Relaxed surfaces of Cu2HgGeSe3S (Cm)

Miller indices refer to the conventional cell with roughly a = 8.2 Å, b = 8.2 Å, c = 6.8 Å, beta = 126.2°. A slab's termination, or an adsorbate's site, needn't be the most stable one. Unless it was free, the lattice is the bulk crystal's, which may come from another functional.

A (001) slab (6 Cu, 3 Ge, 3 Hg, 3 S and 9 Se atoms), relaxed in r2SCAN with the first 12 atoms held:
24
Lattice="5.7193 0 0 -0.0191 5.7193 0 0 0 30.5318" pbc="T T F"
S 2.988 2.998 11.321
Se 5.574 5.593 11.406
Cu 4.239 1.553 12.534
Cu 1.539 4.244 12.534
Se 2.772 0.152 13.849
Se 0.143 2.772 13.849
Ge 1.428 1.433 15.37
Hg 4.318 4.333 15.358
S 0.17 0.17 16.785
Se 2.756 2.765 16.87
Cu 4.439 1.416 17.998
Cu 1.401 4.444 17.998
Cu 1.394 4.239 8.249
Se 5.379 2.835 8.348
Se 3.107 5.67 8.351
Hg 1.436 1.442 9.828
Ge 4.252 4.259 9.917
Se 5.669 3.029 19.31
Se 3.011 5.675 19.306
Ge 4.296 4.308 20.805
Hg 1.458 1.449 20.917
S 3.159 2.987 22.232
Cu 1.509 4.31 22.405
Se 5.465 5.696 22.398

A (001) slab (6 Cu, 3 Ge, 3 Hg, 3 S and 9 Se atoms), relaxed in r2SCAN with the first 8 atoms held:
24
Lattice="5.7193 0 0 -0.0191 5.7193 0 0 0 29.2167" pbc="T T F"
Se 5.59 2.98 12.534
Se 2.961 5.6 12.534
Hg 1.437 1.442 14.043
Ge 4.246 4.261 14.055
S 2.988 2.998 15.47
Se 5.574 5.593 15.555
Cu 4.239 1.553 16.683
Cu 1.539 4.244 16.683
Se 2.637 0.17 7.104
Se 0.161 2.637 7.104
Hg 4.232 4.247 8.203
Ge 1.371 1.376 8.651
S 0.088 0.088 10.028
Se 2.735 2.744 10.099
Cu 4.364 1.364 11.18
Cu 1.349 4.368 11.18
Se 2.836 0.085 17.996
Se 0.075 2.837 17.996
Ge 1.695 1.701 19.478
Hg 4.144 4.158 19.748
S 0.314 0.315 20.701
Cu 4.665 1.807 21.46
Cu 1.791 4.671 21.46
Se 3.56 3.572 22.312

A (110) slab (12 Cu, 6 Ge, 6 Hg, 6 S and 18 Se atoms), relaxed in r2SCAN with the first 22 atoms held:
48
Lattice="6.7674 0 0 -2.0031 10.3993 0 0 0 29.3778" pbc="T T F"
Se 5.983 3.688 11.452
Se 1.598 8.888 11.452
Hg 3.456 3.127 12.149
Hg -0.929 8.327 12.149
Se 6.632 0.204 12.822
Se 2.247 5.403 12.822
Cu -0.011 4.824 13.462
Cu 2.371 10.024 13.462
S 3.312 1.487 14.188
S -1.073 6.686 14.188
Ge 1.118 1.108 14.658
Ge 3.5 6.308 14.658
Se -0.135 3.095 15.149
Se 2.247 8.295 15.149
Cu 4.374 2.595 15.852
Cu -0.011 7.794 15.852
Se 3.601 4.801 16.531
Se -0.784 10 16.531
Hg 1.074 4.24 17.229
Hg 3.456 9.439 17.229
Se 4.25 1.316 17.901
Se -0.135 6.516 17.901
Se 0.428 9.423 7.603
Se 4.662 4.556 7.674
Hg 5.393 2.255 8.078
Cu -1.508 9.001 8.801
Cu 2.657 4.012 8.894
S 1.272 5.729 8.96
S 5.713 0.174 9.147
Ge 1.382 10.258 9.497
Ge -0.786 5.282 9.622
Se 2.266 1.978 10.039
Se 4.589 7.177 10.106
Cu -0.012 1.48 10.75
Cu 2.277 6.662 10.736
Cu 2.031 0.629 18.59
Cu 4.407 5.836 18.642
S 1.005 2.554 19.224
S 3.273 7.753 19.222
Ge 5.536 2.408 19.675
Ge 1.115 7.187 19.818
Se -0.292 9.21 20.222
Cu 2.104 4.1 20.354
Se 4.424 4.31 20.472
Cu 4.076 9.339 20.507
Hg 3.523 0.053 21.31
Se 1.132 5.836 21.63
Se 5.777 0.955 21.69

A (11-1) slab (12 Cu, 6 Ge, 6 Hg, 6 S and 18 Se atoms), relaxed in r2SCAN with the first 22 atoms held:
48
Lattice="6.8019 0 0 -2.0297 10.3956 0 0 0 29.3056" pbc="T T F"
Se 4.582 0.931 11.451
Se 0.167 6.129 11.451
Hg 0.3 1.473 12.125
Hg 2.686 6.671 12.125
S 3.847 4.431 12.833
S -0.569 9.629 12.833
Cu -0.847 5.058 13.367
Cu 1.54 10.256 13.367
Se 0.395 3.152 14.191
Se 2.781 8.35 14.191
Ge 2.722 3.563 14.611
Ge -1.694 8.761 14.611
Se 3.939 1.543 15.087
Se -0.477 6.741 15.087
Cu 6.124 2.03 16.044
Cu 1.708 7.228 16.044
Se 2.606 5.03 16.507
Se -1.81 10.228 16.507
Hg 2.739 0.374 17.18
Hg 5.125 5.572 17.18
S -0.516 3.332 17.889
S 1.87 8.53 17.889
S 1.294 5.542 7.715
S 5.891 0.086 7.838
Hg 5.123 2.293 8.1
Cu 3.021 6.245 8.8
Cu 0.997 0.66 8.909
Se 0.432 9.229 8.888
Se 4.748 4.504 9.084
Ge 0.38 4.754 9.496
Ge 2.584 9.753 9.624
Se 1.525 2.646 10.047
Se 3.98 7.867 10.13
Cu 3.76 3.173 10.917
Cu -0.524 8.397 10.92
Cu 1.57 4.002 18.434
Cu 3.943 9.251 18.48
Se 2.769 2.07 19.244
Se 5.291 7.297 19.215
Ge 5.148 2.276 19.614
Ge 0.8 7.862 19.762
Se 2.123 5.781 20.082
Se 6.162 0.306 20.366
Cu 1.671 0.378 20.452
Cu 4.471 5.614 20.574
Hg 0.315 4.631 21.267
Se 0.821 9.136 21.631
Se 4.923 3.625 21.713

A (111) slab (8 Cu, 4 Ge, 4 Hg, 4 S and 12 Se atoms), relaxed in r2SCAN with the first 12 atoms held:
32
Lattice="5.7193 0 0 -2.7996 10.1446 0 0 0 26.1465" pbc="T T F"
S 3.027 9.398 11.223
Cu 1.357 1.124 11.466
Se -0.11 3.013 11.82
Hg 1.456 5.122 12.262
Se -0.107 7.257 12.692
Cu 1.577 9.001 12.916
Se 2.981 0.805 13.231
Ge 4.266 2.753 13.791
S 3.007 4.579 14.304
Cu -1.461 6.45 14.547
Se 2.791 8.339 14.9
Hg 1.437 0.303 15.343
Se 0.112 0.473 7.068
S 0.07 4.157 7.974
Ge 0.969 2.206 8.25
Se -0.222 7.806 8.671
Cu 1.045 5.845 8.985
Hg 1.533 9.682 8.995
Se 2.793 1.913 9.652
Cu 4.497 3.689 9.764
Se 3.043 5.614 10.166
Ge -1.417 7.598 10.717
Se -0.07 2.501 15.744
Cu 1.791 4.157 16.192
Se 0.226 6.127 16.299
Ge 1.45 8.132 16.891
Cu 3.82 2.062 17.16
S 0.327 10.075 17.357
Hg 3.968 5.509 17.886
Cu -1.371 9.114 18.184
Se 2.517 3.509 18.369
Se 2.683 7.793 18.893
